Relaxed point defects in CsLaSe2 (R-3m)

Each is one defect in a periodic cell, named by the atoms that it adds and removes. Nearby atoms may have rearranged, and its site needn't be the most stable one. Unless it was free, the lattice is the bulk crystal's, which may come from another functional.

One Se vacancy (Cs12La12Se23, charge +2), relaxed in r2SCAN+rVV10:
47
Lattice="-8.9094 2.5719 -8.3181 -2.2274 -9.0017 -8.3181 -11.1368 1.286 8.3181" pbc="T T T"
La -11.13 -3.628 -12.649
Se -6.744 -6.466 -10.879
Se -13.299 -2.606 -10.875
Se -8.972 -2.603 -10.883
Cs -2.231 -8.999 -8.319
Cs -4.482 -5.16 -8.33
Cs -17.815 -5.117 -8.337
Cs -11.11 -1.271 -8.321
Cs -6.71 -1.297 -8.328
Cs -13.432 -5.101 -8.239
Cs -8.846 -5.106 -8.231
Se -8.896 -7.719 -5.766
Se -15.613 -3.871 -5.753
Se -11.136 -3.837 -5.769
Se -13.454 -0.049 -5.828
Se -4.389 -7.751 -5.687
Se -20.108 -3.89 -5.703
Se -6.666 -3.844 -5.74
Se -8.91 0.079 -5.682
La -11.356 1.165 -4.333
La -6.478 1.182 -4.332
La -11.114 -6.41 -4.161
La -6.671 -6.434 -4.151
La -15.541 -6.43 -4.134
La -17.835 -2.583 -4.144
La -13.396 -2.615 -4.14
La -8.912 -2.558 -4.15
La -4.457 -2.573 -4.109
La -15.645 1.285 -4.139
Se -8.887 -5.13 -2.566
Se -15.612 -1.295 -2.557
Se -11.137 -1.224 -2.575
Se -6.682 -1.21 -2.561
Se -13.314 2.547 -2.574
Se -13.352 -5.145 -2.536
Se -2.221 -1.28 -2.547
Se -17.814 2.59 -2.539
Cs -11.115 -3.864 -0.021
Cs -6.71 -3.874 -0.02
Cs -13.347 0.013 -0.045
Cs -4.427 0.02 -0.001
Cs -8.909 -0.077 0.081
Se -13.365 -2.483 2.497
Se -15.517 1.242 2.496
Se -11.122 1.299 2.546
Se -8.933 -2.582 2.569
La -11.113 -1.237 4.184

One La vacancy (Cs12La11Se24, charge -3), relaxed in r2SCAN+rVV10:
47
Lattice="-8.9094 2.5719 -8.3181 -2.2274 -9.0017 -8.3181 -11.1368 1.286 8.3181" pbc="T T T"
La -11.138 -3.865 -12.481
Se -6.719 -6.426 -10.884
Se -13.313 -2.572 -10.865
Se -8.921 -2.612 -10.886
Se -11.132 -6.433 -10.84
Cs -17.879 -5.124 -8.417
Cs -4.57 -5.134 -8.309
Cs -6.723 -1.4 -8.31
Cs -15.452 -1.211 -8.295
Cs -11.091 -1.179 -8.337
Cs -13.299 -5.174 -8.233
Cs -8.989 -5.196 -8.226
Se -8.671 -7.834 -5.874
Se -11.117 -3.598 -5.875
Se -4.417 -7.725 -5.765
Se -20.045 -3.861 -5.797
Se -15.609 -3.855 -5.824
Se -8.896 0.031 -5.76
Se -6.685 -3.866 -5.738
Se -13.336 0.01 -5.715
La -15.508 -6.426 -4.197
La -17.817 -2.576 -4.176
La -13.322 -2.65 -4.161
La -4.451 -2.576 -4.161
La -6.683 1.283 -4.162
La -15.63 1.356 -4.162
La -6.762 -6.45 -4.126
La -8.96 -2.644 -4.126
La -11.132 1.286 -4.15
Se -15.617 -1.303 -2.61
Se -2.219 -1.285 -2.582
Se -13.599 -5.035 -2.453
Se -11.136 -1.264 -2.502
Se -6.652 -1.249 -2.549
Se -17.836 2.306 -2.454
Se -13.341 2.553 -2.498
Se -8.672 -5.014 -2.417
Cs -13.285 -7.673 -0.103
Cs -11.146 -3.927 -0.1
Cs -13.497 -0.082 -0.036
Cs -4.336 -0.02 -0.018
Cs -8.897 0.062 0.086
Se -11.371 1.146 2.406
Se -13.39 -2.619 2.541
Se -8.91 -2.595 2.497
Se -15.642 1.279 2.541
La -11.087 -1.223 4.123

One interstitial Se atom (Cs12La12Se25, charge -2), relaxed in r2SCAN+rVV10:
49
Lattice="-8.9094 2.5719 -8.3181 -2.2274 -9.0017 -8.3181 -11.1368 1.286 8.3181" pbc="T T T"
La -11.156 -3.926 -12.352
Se -6.679 -6.434 -10.842
Se -8.909 -2.569 -10.846
Se -13.364 -2.518 -10.841
Se -11.271 -6.51 -10.726
Cs -8.946 -5.165 -8.278
Cs -4.48 -5.207 -8.33
Cs -17.845 -5.1 -8.289
Cs -13.404 -5.066 -8.293
Cs -15.545 -1.259 -8.302
Cs -11.14 -1.302 -8.291
Cs -6.746 -1.278 -8.331
Cs -22.206 -5.103 -8.244
Se -15.608 -3.862 -5.769
Se -6.658 -3.844 -5.806
Se -4.477 -7.782 -5.737
Se -8.838 -7.7 -5.727
Se -20.063 -3.864 -5.676
Se -11.091 -3.803 -5.731
Se -13.392 -0.017 -5.743
Se -8.976 0.013 -5.731
La -4.336 -2.509 -4.266
La -15.581 -6.536 -4.234
La -6.627 -6.383 -4.16
La -13.374 -2.617 -4.177
La -8.844 -2.553 -4.162
La -15.635 1.3 -4.176
La -17.858 -2.6 -4.147
La -11.163 1.273 -4.148
La -11.052 -6.379 -4.047
La -6.746 1.306 -4.036
Se -11.104 -1.352 -2.584
Se -15.638 -1.312 -2.597
Se -13.407 2.635 -2.581
Se -13.366 -5.135 -2.534
Se -8.782 -5.073 -2.494
Se -6.635 -1.314 -2.529
Se -17.812 2.566 -2.536
Se -2.195 -1.265 -2.268
Cs -13.376 -0.003 -0.452
Cs -11.113 -3.902 0.029
Cs -8.866 -0.073 0.03
Cs -4.469 0.008 0.028
Se -13.387 -3.07 2.482
Se -16.028 1.513 2.482
Se -10.673 1.561 2.472
Se -8.924 -2.586 2.555
Se -13.327 0.016 2.644
La -11.224 -1.227 4.09

One interstitial Cs atom (Cs13La12Se24, charge +1), relaxed in r2SCAN+rVV10:
49
Lattice="-8.9094 2.5719 -8.3181 -2.2274 -9.0017 -8.3181 -11.1368 1.286 8.3181" pbc="T T T"
La -11.155 -3.899 -12.444
Se -6.724 -6.449 -10.899
Se -8.943 -2.603 -10.899
Se -11.169 -6.453 -10.808
Se -13.368 -2.573 -10.835
Cs -4.487 -5.856 -8.444
Cs -7.311 -0.96 -8.445
Cs -22.225 -5.115 -8.288
Cs -17.824 -5.139 -8.303
Cs -8.898 -5.139 -8.318
Cs -13.322 -5.043 -8.286
Cs -15.633 -1.311 -8.282
Cs -11.226 -1.294 -8.277
Se -8.877 -7.7 -5.766
Se -20.08 -3.877 -5.756
Se -15.596 -3.874 -5.769
Se -11.108 -3.838 -5.767
Se -4.471 -7.783 -5.696
Se -6.688 -3.863 -5.738
Se -13.378 -0.01 -5.745
Se -8.975 0.018 -5.695
La -15.575 -6.416 -4.167
La -17.843 -2.589 -4.187
La -13.359 -2.589 -4.169
La -15.602 1.298 -4.171
La -11.076 -6.394 -4.148
La -6.686 -6.42 -4.136
La -8.903 -2.583 -4.138
La -11.163 1.271 -4.123
La -6.722 1.288 -4.129
La -4.442 -2.568 -4.002
Se -15.61 -1.296 -2.658
Se -13.321 -5.151 -2.568
Se -11.118 -1.337 -2.558
Se -17.802 2.612 -2.57
Se -13.399 2.612 -2.557
Se -8.886 -5.131 -2.521
Se -6.683 -1.289 -2.521
Se -2.188 -1.261 -2.496
Cs -12.695 0.386 -0.117
Cs -11.136 -3.867 0.015
Cs -4.505 -0.073 0.042
Cs -8.801 -0.013 0.032
Cs -15.55 -1.265 0.584
Se -13.33 -2.602 2.613
Se -8.928 -2.567 2.553
Se -15.598 1.326 2.61
Se -11.064 1.326 2.634
La -11.119 -1.279 4.157

One interstitial La atom (Cs12La13Se24, charge +3), relaxed in r2SCAN+rVV10:
49
Lattice="-8.9094 2.5719 -8.3181 -2.2274 -9.0017 -8.3181 -11.1368 1.286 8.3181" pbc="T T T"
La -11.176 -3.931 -12.493
Se -6.727 -6.543 -10.961
Se -9.025 -2.557 -10.966
Se -11.159 -6.444 -10.873
Se -13.365 -2.607 -10.861
Cs -4.511 -5.851 -8.519
Cs -7.319 -0.98 -8.518
Cs -8.927 -5.156 -8.35
Cs -22.207 -5.104 -8.291
Cs -17.802 -5.084 -8.331
Cs -13.33 -5.036 -8.283
Cs -15.651 -1.322 -8.251
Cs -11.26 -1.286 -8.259
Se -6.525 -3.769 -5.921
Se -8.867 -7.735 -5.753
Se -20.04 -3.851 -5.751
Se -11.132 -3.813 -5.754
Se -4.468 -7.779 -5.744
Se -15.602 -3.819 -5.673
Se -13.446 -0.051 -5.653
Se -8.97 0.019 -5.74
La -6.668 -6.453 -4.181
La -15.528 -6.415 -4.199
La -11.063 -6.387 -4.181
La -8.921 -2.554 -4.18
La -11.17 1.269 -4.161
La -6.763 1.293 -4.176
La -17.882 -2.613 -4.108
La -13.327 -2.603 -4.097
La -15.596 1.331 -4.097
La -4.426 -2.557 -3.78
Se -13.323 -5.19 -2.588
Se -8.831 -5.102 -2.611
Se -11.068 -1.324 -2.575
Se -17.836 2.629 -2.59
Se -13.363 2.65 -2.572
Se -6.713 -1.268 -2.547
Se -2.151 -1.242 -2.507
Se -15.607 -1.297 -2.108
Cs -12.737 0.361 -0.182
Cs -11.076 -3.876 -0.013
Cs -8.798 -0.024 0.034
Cs -4.514 -0.107 0.061
La -15.578 -1.28 0.871
Se -13.493 -2.491 2.409
Se -15.585 1.132 2.409
Se -8.88 -2.605 2.648
Se -11.066 1.328 2.578
La -11.092 -1.236 4.117

Cs in place of one La atom (Cs13La11Se24, charge -2), relaxed in r2SCAN+rVV10:
48
Lattice="-8.9094 2.5719 -8.3181 -2.2274 -9.0017 -8.3181 -11.1368 1.286 8.3181" pbc="T T T"
La -11.133 -3.868 -12.483
Se -6.728 -6.415 -10.887
Se -13.296 -2.564 -10.858
Se -8.916 -2.623 -10.892
Se -11.131 -6.429 -10.841
Cs -17.846 -5.146 -8.375
Cs -11.084 -1.141 -8.361
Cs -8.952 -5.169 -8.254
Cs -13.332 -5.143 -8.26
Cs -4.606 -5.119 -8.277
Cs -6.734 -1.433 -8.279
Cs -15.424 -1.194 -8.269
Se -8.585 -7.873 -5.899
Se -11.112 -3.504 -5.901
Se -4.407 -7.733 -5.759
Se -20.044 -3.858 -5.799
Se -15.604 -3.846 -5.823
Se -8.896 0.045 -5.757
Se -6.696 -3.866 -5.722
Se -13.322 0.021 -5.719
La -15.587 -6.418 -4.204
Cs -11.136 -6.432 -4.162
La -17.819 -2.578 -4.19
La -13.357 -2.589 -4.163
La -4.454 -2.576 -4.163
La -15.599 1.295 -4.166
La -6.685 1.292 -4.163
La -6.679 -6.439 -4.122
La -8.918 -2.569 -4.122
La -11.125 1.288 -4.137
Se -15.626 -1.309 -2.601
Se -2.213 -1.28 -2.606
Se -11.14 -1.27 -2.507
Se -6.64 -1.236 -2.543
Se -13.351 2.558 -2.511
Se -13.682 -4.989 -2.42
Se -8.6 -4.968 -2.387
Se -17.839 2.215 -2.421
Cs -13.319 -7.691 -0.065
Cs -11.151 -3.887 -0.059
Cs -13.529 -0.099 -0.048
Cs -4.299 -0.026 -0.044
Cs -8.892 0.025 0.057
Se -11.443 1.109 2.381
Se -13.401 -2.623 2.535
Se -8.905 -2.595 2.496
Se -15.653 1.274 2.537
La -11.122 -1.29 4.113

La in place of one Cs atom (Cs11La13Se24, charge +2), relaxed in r2SCAN+rVV10:
48
Lattice="-8.9094 2.5719 -8.3181 -2.2274 -9.0017 -8.3181 -11.1368 1.286 8.3181" pbc="T T T"
La -11.132 -3.866 -12.623
Se -11.143 -6.433 -11.024
Se -13.36 -2.654 -10.961
Se -6.777 -6.394 -10.941
Se -8.924 -2.675 -10.943
Cs -17.596 -5.158 -8.313
Cs -13.331 -5.206 -8.318
Cs -8.971 -5.181 -8.337
Cs -4.533 -5.008 -8.319
Cs -11.239 -1.492 -8.321
Cs -6.604 -1.423 -8.318
Cs -15.593 -1.289 -8.318
Se -4.269 -7.827 -6.18
Se -20.219 -3.959 -6.179
Se -8.916 0.211 -6.174
Se -8.993 -7.733 -5.673
Se -15.526 -3.904 -5.683
Se -11.193 -3.923 -5.672
Se -6.66 -3.846 -5.744
Se -13.432 -0.042 -5.74
La -11.121 1.301 -4.314
La -6.686 1.295 -4.303
La -6.708 -6.426 -4.216
La -17.801 -2.564 -4.217
La -8.918 -2.595 -4.216
La -4.475 -2.589 -4.109
La -13.36 -2.548 -4.111
La -15.564 1.277 -4.108
La -15.588 -6.437 -4.021
La -11.155 -6.443 -4.008
Se -11.085 -1.221 -2.654
Se -8.84 -5.107 -2.585
Se -15.615 -1.3 -2.577
Se -6.746 -1.243 -2.646
Se -13.283 2.588 -2.648
Se -13.361 -5.362 -2.142
Se -2.044 -1.18 -2.128
Se -18.006 2.68 -2.143
Cs -11.039 -3.662 0.004
Cs -13.305 0.034 0.02
Cs -4.682 0.015 -0.001
Cs -8.946 0.06 0.001
Se -13.351 -2.474 2.62
Se -8.916 -2.493 2.642
Se -15.498 1.246 2.625
Se -11.133 1.287 2.702
La -11.146 -1.281 4.298
La -11.137 1.287 8.306
